Relaxed surfaces of SnTe2Ca (P4/nmm)

Miller indices refer to the conventional cell with roughly a = 4.5 Å, c = 25.4 Å. A slab's termination, or an adsorbate's site, needn't be the most stable one. Unless it was free, the lattice is the bulk crystal's, which may come from another functional.

A (001) slab (4 Ca, 4 Sn and 8 Te atoms), relaxed in r2SCAN+rVV10:
16
Lattice="4.4824 0 0 0 4.4824 0 0 0 37.3112" pbc="T T F"
Te 1.121 1.121 7.538
Sn 3.362 3.362 7.686
Sn 1.121 1.121 10.545
Te 3.362 3.362 10.669
Te 1.121 1.121 13.859
Ca 3.362 3.362 13.933
Ca 1.121 1.121 17.054
Te 3.362 3.362 17.082
Te 1.121 1.121 20.23
Ca 3.362 3.362 20.257
Ca 1.121 1.121 23.378
Te 3.362 3.362 23.452
Te 1.121 1.121 26.642
Sn 3.362 3.362 26.766
Sn 1.121 1.121 29.625
Te 3.362 3.362 29.773

A (111) slab (16 Ca, 16 Sn and 32 Te atoms), relaxed in r2SCAN+rVV10:
64
Lattice="6.339 0 0 3.1695 25.6538 0 0 0 27.2097" pbc="T T F"
Te 3.169 1.395 7.631
Sn 6.339 1.58 7.806
Te 6.338 4.554 8.005
Sn 3.169 4.393 8.137
Te 3.166 7.769 8.237
Ca 6.335 7.787 8.453
Te 6.338 10.899 8.61
Ca 3.169 10.85 8.814
Te 3.166 14.004 8.985
Ca 6.335 13.97 9.199
Te 6.34 17.132 9.377
Ca 3.17 17.077 9.589
Te 3.169 20.248 9.811
Sn 6.337 20.198 9.953
Te 6.338 23.489 10.205
Sn 3.17 23.487 10.326
Sn 3.169 0.913 10.501
Te 6.339 1.014 10.682
Sn 6.339 4.19 11.001
Te 3.169 4.191 11.069
Ca 3.166 7.346 11.366
Te 6.336 7.309 11.509
Ca 6.34 10.49 11.784
Te 3.17 10.473 11.893
Ca 3.167 13.617 12.167
Te 6.337 13.61 12.272
Ca 6.341 16.755 12.537
Te 3.172 16.774 12.66
Sn 3.168 19.961 12.772
Te 6.339 19.926 12.878
Sn 6.339 23.137 13.143
Te 3.168 23.121 13.231
Te 3.171 0.575 13.978
Sn 6.339 0.559 14.067
Te 6.339 3.77 14.331
Sn 3.171 3.735 14.437
Te 3.167 6.922 14.549
Ca 6.337 6.941 14.673
Te 6.341 10.086 14.938
Ca 3.172 10.078 15.043
Te 3.169 13.222 15.317
Ca 6.338 13.206 15.425
Te 6.342 16.386 15.701
Ca 3.173 16.35 15.844
Te 3.17 19.505 16.14
Sn 6.339 19.506 16.209
Te 6.339 22.682 16.527
Sn 3.17 22.783 16.709
Sn 3.169 0.209 16.884
Te 6.34 0.206 17.005
Sn 6.341 3.497 17.256
Te 3.17 3.448 17.398
Ca 3.169 6.619 17.621
Te 6.338 6.564 17.833
Ca 6.343 9.726 18.011
Te 3.173 9.691 18.225
Ca 3.17 12.846 18.396
Te 6.34 12.797 18.599
Ca 6.343 15.909 18.757
Te 3.173 15.926 18.973
Sn 3.17 19.303 19.073
Te 6.34 19.142 19.204
Sn 6.339 22.115 19.403
Te 3.17 22.3 19.579

A (112) slab (16 Ca, 16 Sn and 32 Te atoms), relaxed in r2SCAN+rVV10:
64
Lattice="6.339 0 0 0 26.2346 0 0 0 28.1067" pbc="T T F"
Te 3.17 3.633 7.545
Sn 0 3.722 7.761
Te 0 6.652 8.255
Ca 3.17 6.595 8.464
Te 3.17 9.704 8.974
Te 0 22.713 9.123
Ca 0 9.685 9.205
Sn 3.17 22.872 9.318
Te 0 12.758 9.719
Te 3.17 25.771 9.786
Ca 3.17 12.701 9.935
Sn 0 25.595 9.896
Sn 3.17 2.86 10.317
Te 0 2.807 10.51
Te 3.17 15.812 10.476
Ca 0 15.749 10.684
Ca 0 5.826 11.355
Te 3.17 5.793 11.444
Te 0 18.863 11.362
Sn 3.17 18.817 11.451
Sn 0 21.98 11.962
Ca 3.17 8.923 12.085
Te 3.17 22.022 12.146
Te 0 8.896 12.184
Sn 3.17 25.106 12.734
Ca 0 11.995 12.839
Te 0 25.109 12.814
Te 3.17 11.964 12.94
Ca 3.17 15.082 13.568
Te 0 15.055 13.68
Sn 0 1.869 13.831
Te 3.17 1.933 13.814
Sn 0 18.239 14.276
Te 3.17 18.175 14.292
Te 0 5.053 14.427
Ca 3.17 5.026 14.539
Te 3.17 8.143 15.166
Ca 0 8.113 15.268
Te 0 21.233 15.293
Sn 3.17 21.236 15.373
Te 0 11.212 15.923
Ca 3.17 11.185 16.021
Te 3.17 24.32 15.96
Sn 0 24.363 16.144
Te 0 1.245 16.744
Sn 3.17 1.291 16.656
Te 3.17 14.315 16.663
Ca 0 14.282 16.752
Ca 0 4.359 17.423
Te 3.17 4.295 17.63
Te 0 17.301 17.596
Sn 3.17 17.248 17.79
Ca 3.17 7.407 18.171
Sn 0 20.747 18.211
Te 3.17 20.571 18.321
Te 0 7.35 18.387
Sn 3.17 23.471 18.788
Ca 0 10.423 18.901
Te 0 23.63 18.984
Te 3.17 10.404 19.133
Ca 3.17 13.513 19.643
Te 0 13.456 19.852
Sn 0 16.386 20.346
Te 3.17 16.475 20.562
